Computed properties of Na6PNbS8 (P-4m2)

This crystal was built from Ag6TaNbS8 (P-4m2; itself a constructed crystal) by replacing Ta by P, then replacing Ag by Na.

Structure relaxed by HSE06 in the program VASP. Relaxed separately: r2SCAN (VASP), the machine-learned potential SevenNet-l3i5 and PBEsol (VASP).

Computing times, on virtual CPUs of a shared Intel Xeon server
Method | k-points | One run
HSE06 (VASP) | 2×2×3 | 11 min on 16 CPUs
PBEsol (VASP) | 4×4×6 | 2.7 min on 6 CPUs
r2SCAN (VASP) | 4×4×6 | 5.6 min on 16 CPUs
SevenNet-l3i5 | n/a | under 1 s on 1 CPU
One run is the wall time to compute the 16-atom cell from scratch, at fixed geometry with those k-points, plus any analysis of its bands, orbitals and charges, which differs between methods. Semilocal runs correct the energies, forces and stresses of HSE06 (VASP) for a coarse k-mesh, and a single run's time leaves them out.

The formation energy's elemental references include orthorhombic P and the S8 molecule. The HSE06 k-mesh is coarse, which can put its gap about 0.05 eV off.

{"space_group": "P-4m2 (No. 115)", "abc_angstrom": [9.704, 9.704, 6.863], "angles": [90, 90, 90], "sites": [["S", "4j", 0, 0.1913, 0.3095], ["S", "4k", 0.5, 0.3281, 0.3271], ["Nb", "1d", 0, 0, 0.5], ["Na", "1a", 0, 0, 0], ["Na", "1b", 0.5, 0.5, 0], ["Na", "4i", 0.2528, 0.2528, 0.5], ["P", "1c", 0.5, 0.5, 0.5]]}

P has 4 S at 2.05 Å.

Method | Band gap (eV) | Formation energy (eV/atom) | Volume per atom (Å³) | Bulk modulus (GPa)
HSE06 | 3.78 | −1.079 | 40.39 | n/a
r2SCAN | 2.99 | −1.146 | 39.87 | n/a
SevenNet-l3i5 | n/a | −0.983 | 40.69 | 7
PBEsol | 2.67 | −0.954 | 39.75 | n/a

In HSE06 the gap is nearly direct; the conduction edge is mainly Nb d.

At 0 K, SevenNet-l3i5 finds no imaginary vibration in a supercell of 32 atoms.